Relaxed structures: P4/nmm BiOCl(001) on P21/m Bi2In4S9(001)

3 cells of BiOCl(001) on 1 of Bi2In4S9(001), with [100] along [010]; the film is strained by +0.8% and −4.7% in the plane and +3.0% along its normal. The learned potential PET-MAD placed the film on the substrate, for up to three pairs of terminations. DFT then relaxed up to 6 Å on each side of the interface, with the rest of the substrate held and the rest of the film rigid, and the same atoms of each slab alone.

The interface (26 Bi, 18 Cl, 16 In, 18 O and 36 S atoms), relaxed in r2SCAN+rVV10:
114
Lattice="3.9248 0 0 0 11.127 0 0 0 67.2" pbc="T T F"
S 2.253 0.038 6.57
In 1.527 2.415 7.016
S 3.44 3.932 6.992
In 0.333 10.594 8.219
S 0.827 8.088 8.329
S 0.979 1.736 9.361
In 3.086 3.481 9.838
Bi 2.799 7.756 10.172
S 2.897 10.298 10.404
S 1.104 5.033 10.528
S 2.944 2.372 12.145
S 0.981 8.262 12.487
Bi 0.981 10.908 12.662
In 0.981 3.938 12.968
S 2.944 5.41 13.992
In 2.944 7.962 14.38
S 2.944 10.596 14.463
S 0.981 2.639 15.316
S 0.981 7.976 15.986
In 2.944 3.929 16.105
Bi 0.981 10.96 17.859
S 2.944 1.674 18.205
S 2.944 5.205 18.19
In 0.981 6.854 18.232
S 2.944 8.853 18.582
S 0.981 10.969 20.448
In 2.944 1.841 20.798
S 0.981 3.49 20.84
S 0.981 7.021 20.825
Bi 2.944 8.863 21.171
In 0.981 4.766 22.924
S 2.944 0.719 23.043
S 2.944 6.057 23.713
S 0.981 9.226 24.566
In 0.981 0.733 24.65
S 0.981 3.285 25.038
In 2.944 4.758 26.062
Bi 2.944 8.914 26.368
S 2.944 0.433 26.543
S 0.981 6.323 26.885
S 2.944 3.588 28.343
S 0.981 9.478 28.686
Bi 0.981 0.997 28.861
In 0.981 5.153 29.166
S 2.944 6.626 30.19
In 2.944 9.178 30.578
S 2.944 0.685 30.662
S 0.981 3.854 31.515
S 0.981 9.192 32.185
In 2.944 5.145 32.304
Bi 1.001 1.19 34.149
S 2.93 3.065 34.416
S 2.929 6.453 34.389
In 0.967 8.086 34.422
S 2.983 10.223 34.63
S 1.1 1.212 36.761
In 2.317 3.551 36.866
S 1.05 8.306 36.96
Bi 2.935 10.166 37.165
S 0.341 4.654 37.782
Cl 2.229 2.431 40.132
Cl 2.227 6.267 40.189
Cl 2.165 9.911 40.182
Bi 0.251 4.364 41.453
Bi 0.242 0.652 41.593
Bi 0.246 8.044 41.578
O 2.214 4.349 42.738
O 2.207 0.646 42.808
O 0.249 2.511 42.835
O 0.25 6.192 42.839
O 2.207 8.061 42.814
O 0.243 9.918 42.884
Bi 2.21 2.524 44.084
Bi 2.21 6.183 44.082
Bi 2.208 9.913 44.141
Cl 0.247 0.643 45.469
Cl 0.247 4.352 45.469
Cl 0.247 8.061 45.469
Cl 2.209 2.498 47.724
Cl 2.209 6.207 47.724
Cl 2.209 9.916 47.724
Bi 0.247 0.644 49.093
Bi 0.247 4.353 49.093
Bi 0.247 8.062 49.093
O 2.209 0.643 50.351
O 0.247 2.499 50.41
O 2.209 4.352 50.351
O 0.247 6.208 50.41
O 2.209 8.061 50.351
O 0.247 9.917 50.41
Bi 2.21 2.498 51.669
Bi 2.21 6.207 51.669
Bi 2.21 9.916 51.669
Cl 0.247 0.643 53.04
Cl 0.247 4.352 53.04
Cl 0.247 8.061 53.04
Cl 2.209 2.498 55.294
Cl 2.209 6.207 55.294
Cl 2.209 9.916 55.294
Bi 0.244 0.648 56.67
Bi 0.244 4.357 56.67
Bi 0.244 8.066 56.67
O 2.208 0.647 57.916
O 2.208 4.356 57.916
O 2.208 8.065 57.916
O 0.245 2.501 57.982
O 0.245 6.21 57.982
O 0.245 9.919 57.982
Bi 2.205 2.5 59.232
Bi 2.205 6.209 59.232
Bi 2.205 9.918 59.232
Cl 0.245 0.646 60.645
Cl 0.245 4.355 60.645
Cl 0.245 8.064 60.645

The strained slab of P4/nmm BiOCl(001) alone (18 Bi, 18 Cl and 18 O atoms), relaxed in r2SCAN+rVV10:
54
Lattice="3.9248 0 0 0 11.127 0 0 0 33.6" pbc="T T F"
Cl 2.213 2.503 6.539
Cl 2.214 6.212 6.537
Cl 2.211 9.921 6.536
Bi 0.247 0.646 7.951
Bi 0.249 4.355 7.951
Bi 0.247 8.064 7.95
O 2.214 0.646 9.203
O 2.215 4.356 9.202
O 2.212 8.065 9.201
O 0.252 2.502 9.266
O 0.252 6.212 9.267
O 0.25 9.919 9.266
Bi 2.213 2.503 10.513
Bi 2.213 6.212 10.514
Bi 2.212 9.921 10.514
Cl 0.253 0.645 11.888
Cl 0.253 4.354 11.888
Cl 0.253 8.063 11.888
Cl 2.215 2.501 14.143
Cl 2.215 6.21 14.143
Cl 2.215 9.919 14.143
Bi 0.252 0.646 15.512
Bi 0.252 4.355 15.512
Bi 0.252 8.064 15.512
O 2.215 0.645 16.77
O 0.253 2.501 16.829
O 2.215 4.354 16.77
O 0.253 6.21 16.829
O 2.215 8.063 16.77
O 0.253 9.919 16.829
Bi 2.216 2.5 18.088
Bi 2.216 6.209 18.088
Bi 2.216 9.918 18.088
Cl 0.253 0.645 19.459
Cl 0.253 4.354 19.459
Cl 0.253 8.063 19.459
Cl 2.215 2.501 21.714
Cl 2.215 6.21 21.714
Cl 2.215 9.919 21.714
Bi 0.25 0.65 23.089
Bi 0.25 4.359 23.089
Bi 0.25 8.068 23.089
O 2.213 0.649 24.336
O 2.213 4.359 24.336
O 2.213 8.068 24.336
O 0.251 2.503 24.401
O 0.251 6.212 24.401
O 0.251 9.921 24.401
Bi 2.21 2.502 25.652
Bi 2.21 6.211 25.652
Bi 2.21 9.92 25.652
Cl 0.251 0.648 27.064
Cl 0.251 4.357 27.064
Cl 0.251 8.066 27.064

The interface (26 Bi, 18 Cl, 16 In, 18 O and 36 S atoms), relaxed in r2SCAN+rVV10:
114
Lattice="3.9248 0 0 0 11.127 0 0 0 67.2" pbc="T T F"
S 2.934 2.212 6.75
S 0.987 8.761 7.265
In 0.974 3.622 7.632
S 2.939 5.414 8.048
Bi 0.988 0.069 8.165
In 2.947 7.975 8.866
S 2.95 10.498 9.825
S 0.979 2.996 10.109
S 0.984 7.207 10.414
In 2.941 4.548 10.493
Bi 0.981 10.96 12.539
S 2.944 1.674 12.885
S 2.944 5.205 12.87
In 0.981 6.854 12.912
S 2.944 8.853 13.262
S 0.981 10.969 15.128
In 2.944 1.841 15.477
S 0.981 3.49 15.52
S 0.981 7.021 15.505
Bi 2.944 8.863 15.85
In 0.981 4.766 17.604
S 2.944 0.719 17.723
S 2.944 6.057 18.393
S 0.981 9.226 19.246
In 0.981 0.733 19.33
S 0.981 3.285 19.718
In 2.944 4.758 20.742
Bi 2.944 8.914 21.047
S 2.944 0.433 21.223
S 0.981 6.323 21.564
S 2.944 3.588 23.023
S 0.981 9.478 23.365
Bi 0.981 0.997 23.54
In 0.981 5.153 23.846
S 2.944 6.626 24.87
S 2.944 0.685 25.341
In 2.944 9.178 25.258
S 0.981 3.854 26.195
S 0.981 9.192 26.864
In 2.944 5.145 26.984
Bi 0.981 1.049 28.737
S 2.944 2.89 29.083
S 2.944 6.421 29.068
In 0.981 8.07 29.11
S 2.944 10.069 29.46
S 0.981 1.058 31.326
In 2.944 3.057 31.676
S 0.981 4.706 31.718
S 0.981 8.237 31.703
Bi 2.944 10.078 32.049
In 1.029 5.311 34.124
S 2.904 2.788 34.205
S 2.985 6.866 34.535
S 0.961 10.533 34.631
In 0.917 1.877 35.701
Bi 2.884 9.719 36.264
S 0.992 4.466 36.638
In 2.994 6.217 37.031
S 2.849 1.011 37.229
S 1.06 7.798 37.726
Cl 3.115 5.949 39.996
Cl 3.132 9.806 40.021
Cl 3.156 2.42 40.113
Bi 1.17 7.925 41.347
Bi 1.179 0.513 41.417
Bi 1.173 4.184 41.455
O 3.133 7.915 42.6
O 3.139 0.496 42.665
O 3.136 4.21 42.705
O 1.172 6.083 42.71
O 1.173 9.763 42.69
O 1.177 2.34 42.762
Bi 3.136 9.757 43.937
Bi 3.138 2.347 44.008
Bi 3.136 6.081 43.957
Cl 1.174 0.498 45.343
Cl 1.174 4.207 45.343
Cl 1.174 7.916 45.343
Cl 3.136 2.354 47.598
Cl 3.136 6.063 47.598
Cl 3.136 9.772 47.598
Bi 1.173 0.5 48.967
Bi 1.173 4.209 48.967
Bi 1.173 7.918 48.967
O 3.136 0.499 50.225
O 3.136 4.208 50.225
O 3.136 7.917 50.225
O 1.174 2.355 50.284
O 1.174 6.064 50.284
O 1.174 9.773 50.284
Bi 3.137 2.353 51.543
Bi 3.137 6.062 51.543
Bi 3.137 9.771 51.543
Cl 1.174 0.498 52.913
Cl 1.174 4.207 52.913
Cl 1.174 7.916 52.913
Cl 3.136 2.354 55.168
Cl 3.136 6.063 55.168
Cl 3.136 9.772 55.168
Bi 1.171 0.503 56.544
Bi 1.171 4.212 56.544
Bi 1.171 7.921 56.544
O 3.135 0.503 57.79
O 3.135 4.212 57.79
O 3.135 7.921 57.79
O 1.172 2.357 57.856
O 1.172 6.065 57.856
O 1.172 9.774 57.856
Bi 3.131 2.355 59.106
Bi 3.131 6.064 59.106
Bi 3.131 9.773 59.106
Cl 1.172 0.502 60.519
Cl 1.172 4.211 60.519
Cl 1.172 7.92 60.519

The interface (26 Bi, 18 Cl, 16 In, 18 O and 36 S atoms), relaxed in r2SCAN+rVV10:
114
Lattice="3.9248 0 0 0 11.127 0 0 0 76.8" pbc="T T F"
Bi 0.971 10.991 8.504
S 2.934 1.51 8.865
S 0.973 10.216 10.868
In 2.935 0.742 11.77
S 0.974 2.454 11.791
S 2.941 10.638 13.929
In 0.979 3.542 13.961
S 2.941 4.879 14.627
S 0.98 8.017 15.543
In 0.979 10.613 15.556
S 0.981 2.07 15.99
In 2.944 3.542 17.014
Bi 2.944 7.698 17.319
S 2.944 10.344 17.494
S 0.981 5.108 17.837
S 2.944 2.372 19.295
S 0.981 8.262 19.637
Bi 0.981 10.908 19.812
In 0.981 3.938 20.118
S 2.944 5.41 21.142
In 2.944 7.962 21.53
S 2.944 10.596 21.614
S 0.981 2.639 22.467
S 0.981 7.976 23.137
In 2.944 3.929 23.256
Bi 0.981 10.96 25.009
S 2.944 5.205 25.34
S 2.944 1.674 25.355
In 0.981 6.854 25.382
S 2.944 8.853 25.732
S 0.981 10.969 27.598
In 2.944 1.841 27.948
S 0.981 3.49 27.99
S 0.981 7.021 27.975
Bi 2.944 8.863 28.321
In 0.981 4.766 30.075
S 2.944 0.719 30.194
S 2.944 6.057 30.863
S 0.981 9.226 31.717
In 0.981 0.733 31.8
S 0.981 3.285 32.188
In 2.944 4.758 33.212
Bi 2.944 8.914 33.518
S 2.944 0.433 33.693
S 0.981 6.323 34.035
S 2.944 3.588 35.494
S 0.981 9.478 35.836
Bi 0.981 0.997 36.011
In 0.981 5.153 36.316
S 2.944 6.686 37.282
S 2.944 0.708 37.789
In 2.945 9.248 37.766
S 0.982 3.864 38.703
In 2.944 5.226 39.316
S 0.983 9.216 39.401
S 2.946 6.246 41.521
In 0.984 7.956 41.527
S 2.947 9.605 42.438
S 0.984 7.146 44.456
Bi 2.948 8.817 44.786
Cl 2.803 3.457 47.874
Cl 2.807 7.166 47.898
Cl 2.797 10.889 47.868
Bi 0.84 1.608 49.275
Bi 0.839 5.304 49.267
Bi 0.839 9.017 49.294
O 2.801 1.602 50.522
O 2.803 5.31 50.52
O 2.802 9.021 50.526
O 0.84 3.457 50.586
O 0.84 7.164 50.588
O 0.839 10.876 50.59
Bi 2.802 3.457 51.833
Bi 2.802 7.16 51.837
Bi 2.802 10.878 51.84
Cl 0.84 1.602 53.205
Cl 0.84 5.311 53.205
Cl 0.84 9.021 53.205
Cl 2.802 3.458 55.459
Cl 2.802 7.167 55.459
Cl 2.802 10.876 55.459
Bi 0.839 1.604 56.828
Bi 0.839 5.313 56.828
Bi 0.839 9.022 56.828
O 2.801 1.603 58.087
O 0.839 3.459 58.146
O 2.801 5.312 58.087
O 0.839 7.168 58.146
O 2.801 9.021 58.087
O 0.839 10.877 58.146
Bi 2.802 3.458 59.404
Bi 2.802 7.167 59.404
Bi 2.802 10.876 59.404
Cl 0.84 1.602 60.775
Cl 0.84 5.311 60.775
Cl 0.84 9.021 60.775
Cl 2.802 3.458 63.03
Cl 2.802 7.167 63.03
Cl 2.802 10.876 63.03
Bi 0.836 1.607 64.406
Bi 0.836 5.316 64.406
Bi 0.836 9.025 64.406
O 2.8 1.607 65.652
O 0.837 3.461 65.718
O 2.8 5.316 65.652
O 0.837 7.17 65.718
O 2.8 9.025 65.652
O 0.837 10.879 65.718
Bi 2.797 3.459 66.968
Bi 2.797 7.168 66.968
Bi 2.797 10.877 66.968
Cl 0.838 1.606 68.381
Cl 0.838 5.315 68.381
Cl 0.838 9.024 68.381
